Relaxed structures: P-43n Ag3PO4(100) on Pm-3m BaSnO3(100)

2 cells of Ag3PO4(100) on 4 of BaSnO3(100), with [011] along [010]; the film is strained by −2.5% and −2.5% in the plane and +3.8% along its normal. The learned potential PET-MAD placed the film on the substrate, for up to three pairs of terminations. DFT then relaxed up to 6 Å on each side of the interface, with the rest of the substrate held and the rest of the film rigid, and the same atoms of each slab alone.

The interface (48 Ag, 20 Ba, 124 O, 16 P and 20 Sn atoms), relaxed in r2SCAN+rVV10:
228
Lattice="8.2465 0 0 0 8.2465 0 0 0 57.6" pbc="T T F"
O 2.059 2.06 6.73
O 6.182 2.06 6.73
O 2.059 6.183 6.73
O 6.182 6.183 6.73
Ba 0.001 4.122 6.854
Ba 4.125 4.122 6.854
Ba 0.001 8.245 6.854
Ba 4.125 8.245 6.854
O 0 2.06 8.79
Sn 2.061 2.059 8.769
O 4.123 2.06 8.79
Sn 6.184 2.059 8.769
O 2.062 4.122 8.79
O 6.185 4.122 8.79
O 0 6.183 8.79
Sn 2.061 6.183 8.769
O 4.123 6.183 8.79
Sn 6.184 6.183 8.769
O 2.062 8.245 8.79
O 6.185 8.245 8.79
O 2.061 2.062 10.839
O 6.184 2.062 10.839
O 2.061 6.185 10.839
O 6.184 6.185 10.839
Ba 4.121 4.12 10.868
Ba 8.244 4.12 10.868
Ba 4.121 8.244 10.868
Ba 8.244 8.244 10.868
O 2.062 0 12.903
O 6.185 0 12.903
O 0 2.062 12.903
Sn 2.062 2.062 12.903
O 4.123 2.062 12.903
Sn 6.185 2.062 12.903
O 2.062 4.123 12.903
O 6.185 4.123 12.903
O 0 6.185 12.903
Sn 2.062 6.185 12.903
O 4.123 6.185 12.903
Sn 6.185 6.185 12.903
Ba 0 0 14.964
Ba 4.123 0 14.964
O 2.062 2.062 14.964
O 6.185 2.062 14.964
Ba 0 4.123 14.964
Ba 4.123 4.123 14.964
O 2.062 6.185 14.964
O 6.185 6.185 14.964
O 2.062 0 17.026
O 6.185 0 17.026
O 0 2.062 17.026
Sn 2.062 2.062 17.026
O 4.123 2.062 17.026
Sn 6.185 2.062 17.026
O 2.062 4.123 17.026
O 6.185 4.123 17.026
O 0 6.185 17.026
Sn 2.062 6.185 17.026
O 4.123 6.185 17.026
Sn 6.185 6.185 17.026
Ba 0 0 19.088
Ba 4.123 0 19.088
O 2.062 2.062 19.088
O 6.185 2.062 19.088
Ba 0 4.123 19.088
Ba 4.123 4.123 19.088
O 2.062 6.185 19.088
O 6.185 6.185 19.088
O 2.052 4.124 21.048
O 6.192 8.245 21.046
Sn 6.184 2.049 21.146
Sn 2.064 2.073 21.147
O 4.124 2.063 21.114
O 4.124 6.182 21.114
O 0.001 2.059 21.158
O 6.19 4.124 21.22
O 0.001 6.187 21.172
Sn 2.067 6.172 21.155
Sn 6.182 6.198 21.154
O 2.063 8.245 21.22
O 6.102 1.861 23.206
O 2.148 2.259 23.208
Ba 0.032 4.129 23.184
Ba 4.12 4.123 23.16
O 2.167 5.984 23.23
O 6.086 6.384 23.229
Ba 4.125 8.244 23.167
Ba 8.221 8.239 23.184
O 6.109 4.126 24.84
O 2.126 8.239 24.833
O 0.003 2.072 24.993
O 0.003 6.178 24.991
Sn 2.002 1.98 25.242
Sn 6.253 2.136 25.235
Sn 6.255 6.115 25.278
Sn 2.002 6.257 25.286
O 4.127 2.044 25.407
O 4.132 6.197 25.52
O 2.023 4.115 25.65
O 6.261 0.01 25.652
Ag 4.299 0.078 26.828
Ag 4.056 4.059 26.759
O 1.755 1.34 27.237
O 6.417 2.77 27.252
O 6.519 5.419 27.269
O 1.702 6.94 27.271
Ag 6.769 0.252 27.994
Ag 1.648 3.874 27.987
P 1.753 0.026 28.068
P 6.557 4.088 28.073
Ag 4.166 6.162 28.644
O 3.093 0.004 28.876
O 7.823 4.02 28.914
O 0.571 0.076 29.038
Ag 4.147 2.092 29.037
O 5.3 4.138 29.009
Ag 8.189 6.155 29.868
O 2.118 5.332 30.145
O 6.114 7.152 30.078
O 2.218 2.824 30.245
O 6.058 1.404 30.321
P 6.104 0.075 31.105
Ag 7.465 2.922 31.135
P 2.182 4.099 31.105
Ag 1.216 0.872 31.151
Ag 5.519 5.024 31.157
Ag 3.185 7.002 31.203
O 7.357 0.031 32.013
O 0.918 4.094 32.016
O 3.428 4.229 32.01
O 4.851 8.186 32.017
Ag 4.109 2.07 32.685
Ag 8.232 6.193 32.685
O 2.036 1.265 33.344
O 6.178 2.877 33.347
O 6.159 5.388 33.344
O 2.054 7.001 33.347
P 2.044 0.011 34.249
Ag 7.19 1.032 34.239
Ag 1.025 3.113 34.244
P 6.168 4.134 34.249
Ag 3.067 5.156 34.239
Ag 5.148 7.236 34.244
O 0.788 0.033 35.15
O 7.422 4.115 35.152
O 4.912 4.156 35.15
O 3.299 8.238 35.152
Ag 4.111 2.072 35.793
Ag 8.234 6.196 35.793
O 6.191 1.265 36.445
O 2.027 2.877 36.441
O 2.068 5.389 36.445
O 6.151 7.001 36.441
P 6.171 0.009 37.345
P 2.048 4.132 37.345
Ag 1.032 1.027 37.351
Ag 7.194 3.107 37.359
Ag 5.155 5.15 37.351
Ag 3.07 7.231 37.359
O 4.917 0 38.249
O 7.426 0.016 38.248
O 0.794 4.123 38.249
O 3.303 4.14 38.248
Ag 4.109 2.07 38.894
Ag 8.232 6.193 38.894
O 2.036 1.265 39.553
O 6.178 2.877 39.556
O 6.159 5.388 39.553
O 2.054 7.001 39.556
Ag 7.19 1.032 40.448
Ag 3.067 5.156 40.448
P 2.044 0.011 40.457
Ag 1.025 3.113 40.453
P 6.168 4.134 40.457
Ag 5.148 7.236 40.453
O 0.788 0.033 41.359
O 7.422 4.115 41.361
O 4.912 4.156 41.359
O 3.299 8.238 41.361
Ag 4.111 2.072 42.002
Ag 8.234 6.196 42.002
O 6.191 1.265 42.653
O 2.027 2.877 42.65
O 2.068 5.389 42.653
O 6.151 7.001 42.65
P 6.171 0.009 43.553
Ag 1.032 1.027 43.56
Ag 7.194 3.107 43.568
P 2.048 4.132 43.553
Ag 5.155 5.15 43.56
Ag 3.07 7.231 43.568
O 4.917 0 44.458
O 7.426 0.016 44.457
O 0.794 4.123 44.458
O 3.303 4.14 44.457
Ag 4.109 2.07 45.102
Ag 8.232 6.193 45.102
O 1.942 1.337 45.776
O 6.272 2.802 45.787
O 6.095 5.316 45.765
O 2.12 7.069 45.774
P 2.119 0.09 46.672
Ag 7.237 0.967 46.746
Ag 1.018 3.201 46.746
P 6.105 4.057 46.673
Ag 3.066 5.212 46.699
Ag 5.189 7.203 46.698
O 3.425 0.174 47.481
O 4.806 3.983 47.496
O 7.324 4.15 47.641
O 0.909 0.005 47.652
Ag 8.235 6.203 47.908
Ag 4.112 2.072 48.915
O 6.333 1.261 49.021
O 1.902 2.905 49.017
O 2.068 5.446 48.972
O 6.162 6.967 48.965
Ag 5.086 5.167 49.742
Ag 3.156 7.239 49.743
Ag 0.932 1.007 49.827
Ag 7.305 3.162 49.827
P 2.082 4.185 49.903
P 6.153 8.225 49.902
O 4.842 0.044 50.676
O 3.394 4.119 50.675
O 0.814 4.259 50.831
O 7.423 8.143 50.825
Ag 8.236 6.198 50.879

The strained slab of P-43n Ag3PO4(100) alone (48 Ag, 64 O and 16 P atoms), relaxed in r2SCAN+rVV10:
128
Lattice="8.2465 0 0 0 8.2465 0 0 0 38.4" pbc="T T F"
Ag 3.939 2.058 7.264
O 1.978 1.331 7.367
O 5.914 2.737 7.456
O 5.299 5.194 7.546
O 2.803 7.179 7.481
Ag 7.081 0.992 8.007
O 0.38 7.762 8.093
P 1.858 8.196 8.127
Ag 0.857 2.974 8.306
P 5.993 4.071 8.31
Ag 3.084 4.94 8.322
Ag 4.838 7.335 8.533
O 7.484 4.352 8.6
O 2.31 0.168 9.599
O 5.229 3.817 9.64
Ag 8.243 6.224 9.933
Ag 3.995 1.759 10.018
O 2.011 5.275 10.377
O 6.187 7.061 10.374
O 6.156 1.303 10.523
O 2.003 2.771 10.556
Ag 7.371 2.989 11.199
Ag 1.009 0.706 11.344
Ag 3.213 6.939 11.346
P 6.144 0.009 11.364
P 2.003 4.069 11.377
Ag 5.407 4.996 11.495
O 0.706 4.116 12.232
O 4.859 8.162 12.223
O 7.357 0.011 12.321
O 3.223 4.186 12.307
Ag 4.13 2.089 12.94
Ag 0.006 6.213 12.94
O 2.057 1.285 13.599
O 6.199 2.897 13.602
O 6.18 5.408 13.599
O 2.075 7.021 13.602
P 2.066 0.031 14.503
Ag 7.211 1.052 14.494
Ag 1.046 3.132 14.499
P 6.189 4.154 14.503
Ag 3.088 5.176 14.494
Ag 5.169 7.256 14.499
O 3.32 0.011 15.407
O 0.809 0.053 15.405
O 7.443 4.134 15.407
O 4.933 4.176 15.405
Ag 4.132 2.092 16.048
Ag 0.009 6.215 16.048
O 6.212 1.285 16.699
O 2.049 2.897 16.696
O 2.089 5.408 16.699
O 6.172 7.02 16.696
P 6.193 0.028 17.599
Ag 1.053 1.047 17.606
Ag 7.215 3.127 17.614
P 2.069 4.152 17.599
Ag 5.177 5.17 17.606
Ag 3.092 7.25 17.614
O 4.938 0.02 18.504
O 7.447 0.036 18.503
O 0.815 4.143 18.504
O 3.324 4.159 18.503
Ag 4.13 2.089 19.149
Ag 0.006 6.213 19.149
O 2.057 1.285 19.808
O 6.199 2.897 19.811
O 6.18 5.408 19.808
O 2.075 7.021 19.811
P 2.066 0.031 20.712
Ag 7.211 1.052 20.703
Ag 1.046 3.132 20.707
P 6.189 4.154 20.712
Ag 3.088 5.176 20.703
Ag 5.169 7.256 20.707
O 3.32 0.011 21.616
O 0.809 0.053 21.614
O 7.443 4.134 21.616
O 4.933 4.176 21.614
Ag 4.132 2.092 22.257
Ag 0.009 6.215 22.257
O 6.212 1.285 22.908
O 2.049 2.897 22.905
O 2.089 5.408 22.908
O 6.172 7.02 22.905
P 6.193 0.028 23.808
Ag 1.053 1.047 23.815
Ag 7.215 3.127 23.823
P 2.069 4.152 23.808
Ag 5.177 5.17 23.815
Ag 3.092 7.25 23.823
O 4.938 0.02 24.713
O 7.447 0.036 24.712
O 0.815 4.143 24.713
O 3.324 4.159 24.712
Ag 4.13 2.089 25.357
Ag 0.006 6.213 25.357
O 1.963 1.357 26.031
O 6.294 2.821 26.042
O 6.116 5.336 26.02
O 2.142 7.089 26.028
P 2.14 0.109 26.927
P 6.126 4.077 26.928
Ag 7.258 0.987 27.001
Ag 1.039 3.22 27.001
Ag 3.087 5.232 26.954
Ag 5.21 7.222 26.953
O 3.447 0.193 27.736
O 4.827 4.003 27.751
O 0.93 0.025 27.907
O 7.345 4.17 27.896
Ag 0.01 6.223 28.163
Ag 4.133 2.092 29.17
O 2.09 5.466 29.227
O 6.183 6.987 29.22
O 6.355 1.281 29.276
O 1.923 2.925 29.271
Ag 5.107 5.187 29.997
Ag 3.177 7.259 29.998
Ag 0.953 1.027 30.082
Ag 7.326 3.181 30.081
P 2.103 4.205 30.158
P 6.175 8.245 30.157
O 4.863 0.064 30.93
O 3.415 4.139 30.93
O 0.835 4.279 31.086
Ag 0.011 6.218 31.134
O 7.444 8.163 31.08

The interface (48 Ag, 20 Ba, 124 O, 16 P and 20 Sn atoms), relaxed in r2SCAN+rVV10:
228
Lattice="8.2465 0 0 0 8.2465 0 0 0 60.48" pbc="T T F"
O 4.122 2.059 7.936
O 8.245 2.059 7.936
O 2.064 4.122 7.936
O 6.187 4.122 7.936
O 4.122 6.182 7.936
O 8.245 6.182 7.936
O 2.064 8.245 7.936
O 6.187 8.245 7.936
Sn 2.06 2.06 7.955
Sn 6.183 2.06 7.955
Sn 2.06 6.184 7.955
Sn 6.183 6.184 7.955
Ba 4.122 4.12 9.927
Ba 8.245 4.12 9.927
Ba 4.122 8.243 9.927
Ba 8.245 8.243 9.927
O 2.062 2.061 9.981
O 6.185 2.061 9.981
O 2.062 6.184 9.981
O 6.185 6.184 9.981
O 0.001 2.061 12.037
Sn 2.062 2.06 12.043
O 4.124 2.061 12.037
Sn 6.186 2.06 12.043
O 2.064 4.122 12.038
O 6.187 4.122 12.038
O 0.001 6.184 12.037
Sn 2.062 6.183 12.043
O 4.124 6.184 12.037
Sn 6.186 6.183 12.043
O 2.064 8.245 12.038
O 6.187 8.245 12.038
Ba 0 0 14.098
Ba 4.123 0 14.098
O 2.062 2.062 14.098
O 6.185 2.062 14.098
Ba 0 4.123 14.098
Ba 4.123 4.123 14.098
O 2.062 6.185 14.098
O 6.185 6.185 14.098
O 2.062 0 16.159
O 6.185 0 16.159
O 0 2.062 16.159
Sn 2.062 2.062 16.159
O 4.123 2.062 16.159
Sn 6.185 2.062 16.159
O 2.062 4.123 16.159
O 6.185 4.123 16.159
O 0 6.185 16.159
Sn 2.062 6.185 16.159
O 4.123 6.185 16.159
Sn 6.185 6.185 16.159
Ba 0 0 18.221
Ba 4.123 0 18.221
O 2.062 2.062 18.221
O 6.185 2.062 18.221
Ba 0 4.123 18.221
Ba 4.123 4.123 18.221
O 2.062 6.185 18.221
O 6.185 6.185 18.221
O 2.062 0 20.282
O 6.185 0 20.282
O 0 2.062 20.282
Sn 2.062 2.062 20.282
O 4.123 2.062 20.282
Sn 6.185 2.062 20.282
O 2.062 4.123 20.282
O 6.185 4.123 20.282
O 0 6.185 20.282
Sn 2.062 6.185 20.282
O 4.123 6.185 20.282
Sn 6.185 6.185 20.282
O 2.095 2.056 22.338
O 6.16 2.062 22.339
Ba 4.132 4.123 22.315
Ba 8.24 4.134 22.332
O 2.024 6.193 22.337
Ba 4.133 8.244 22.334
Ba 8.24 8.234 22.322
O 6.221 6.185 22.358
O 8.236 2.048 24.293
O 4.122 6.161 24.321
O 4.149 2.042 24.405
Sn 2.043 2.056 24.381
Sn 6.212 2.055 24.416
O 2.042 4.142 24.352
O 6.208 4.12 24.418
Sn 2.079 6.186 24.412
Sn 6.168 6.184 24.446
O 2.085 8.226 24.383
O 6.182 8.244 24.422
O 0.004 6.178 24.492
Ba 0.063 0.009 26.349
Ba 4.052 4.013 26.251
Ba 4.098 0.079 26.416
O 1.989 2.098 26.374
Ba 0.034 4.131 26.41
O 6.294 2.087 26.514
O 2.164 6.184 26.518
O 6.074 6.222 26.5
Ag 5.54 5.583 28.561
Ag 6.66 1.823 28.74
Ag 2.563 6.05 28.719
O 3.891 1.313 28.804
O 7.968 5.464 28.841
O 3.948 3.895 28.851
O 8.002 8.052 28.895
P 3.893 2.59 29.684
P 8.024 6.767 29.717
Ag 0.956 3.906 29.935
Ag 5.043 8.005 29.974
O 5.192 2.505 30.545
O 1.104 6.659 30.521
O 2.626 2.633 30.571
O 6.776 6.754 30.656
Ag 1.637 0.559 31.421
Ag 5.741 4.632 31.433
O 7.952 1.649 31.77
O 3.842 5.778 31.752
O 3.791 0.031 31.986
O 7.908 4.153 31.966
Ag 2.737 4.051 32.678
Ag 6.859 8.186 32.726
Ag 4.771 2.03 32.834
P 8.013 2.831 32.767
Ag 0.646 6.143 32.818
P 3.887 6.948 32.771
O 1.089 2.829 33.579
O 5.204 6.936 33.59
O 2.694 6.819 33.748
O 6.829 2.72 33.761
Ag 1.778 0.688 34.328
Ag 5.901 4.811 34.328
O 3.847 1.496 34.991
O 3.829 4.007 34.987
O 7.97 5.619 34.991
O 7.952 8.13 34.987
Ag 6.941 1.731 35.887
P 3.837 2.752 35.892
Ag 0.736 3.774 35.883
Ag 2.818 5.854 35.887
P 7.96 6.876 35.892
Ag 4.859 7.897 35.883
O 5.091 2.733 36.796
O 2.581 2.775 36.794
O 0.968 6.856 36.796
O 6.704 6.898 36.794
Ag 1.78 0.691 37.436
Ag 5.904 4.814 37.436
O 7.943 1.496 38.085
O 7.984 4.007 38.088
O 3.82 5.619 38.085
O 3.861 8.13 38.088
Ag 4.863 1.726 39.003
P 7.964 2.75 38.988
Ag 2.825 3.768 38.995
Ag 0.74 5.849 39.003
P 3.841 6.873 38.988
Ag 6.948 7.892 38.995
O 6.71 2.742 39.893
O 0.972 2.758 39.892
O 2.586 6.865 39.893
O 5.096 6.881 39.892
Ag 1.778 0.688 40.537
Ag 5.901 4.811 40.537
O 3.847 1.496 41.2
O 3.829 4.007 41.196
O 7.97 5.619 41.2
O 7.952 8.13 41.196
Ag 6.941 1.731 42.096
P 3.837 2.752 42.101
Ag 0.736 3.774 42.092
Ag 2.818 5.854 42.096
P 7.96 6.876 42.101
Ag 4.859 7.897 42.092
O 5.091 2.733 43.004
O 2.581 2.775 43.003
O 0.968 6.856 43.004
O 6.704 6.898 43.003
Ag 1.78 0.691 43.645
Ag 5.904 4.814 43.645
O 7.943 1.496 44.294
O 7.984 4.007 44.297
O 3.82 5.619 44.294
O 3.861 8.13 44.297
Ag 4.863 1.726 45.211
P 7.964 2.75 45.197
Ag 2.825 3.768 45.203
Ag 0.74 5.849 45.211
P 3.841 6.873 45.197
Ag 6.948 7.892 45.203
O 6.71 2.742 46.101
O 0.972 2.758 46.1
O 2.586 6.865 46.101
O 5.096 6.881 46.1
Ag 1.778 0.688 46.746
Ag 5.901 4.811 46.746
O 3.913 1.564 47.417
O 3.735 4.079 47.42
O 8.065 5.543 47.431
O 7.887 8.058 47.408
Ag 6.982 1.698 48.341
P 3.912 2.831 48.316
P 7.897 6.799 48.317
Ag 4.859 7.954 48.343
Ag 0.783 3.709 48.39
Ag 2.81 5.942 48.39
O 5.218 2.915 49.125
O 6.598 6.725 49.14
O 2.701 2.747 49.296
O 0.87 6.891 49.285
Ag 1.782 0.698 49.552
O 7.955 1.463 50.608
Ag 5.904 4.814 50.559
O 3.861 8.188 50.615
O 8.126 4.003 50.665
O 3.695 5.647 50.66
Ag 4.949 1.734 51.387
Ag 6.878 7.909 51.386
P 7.946 2.72 51.545
Ag 2.724 3.749 51.471
Ag 0.851 5.903 51.47
P 3.874 6.926 51.547
O 6.635 2.785 52.319
O 5.186 6.861 52.318
Ag 1.782 0.693 52.522
O 0.969 2.638 52.469
O 2.607 7 52.475
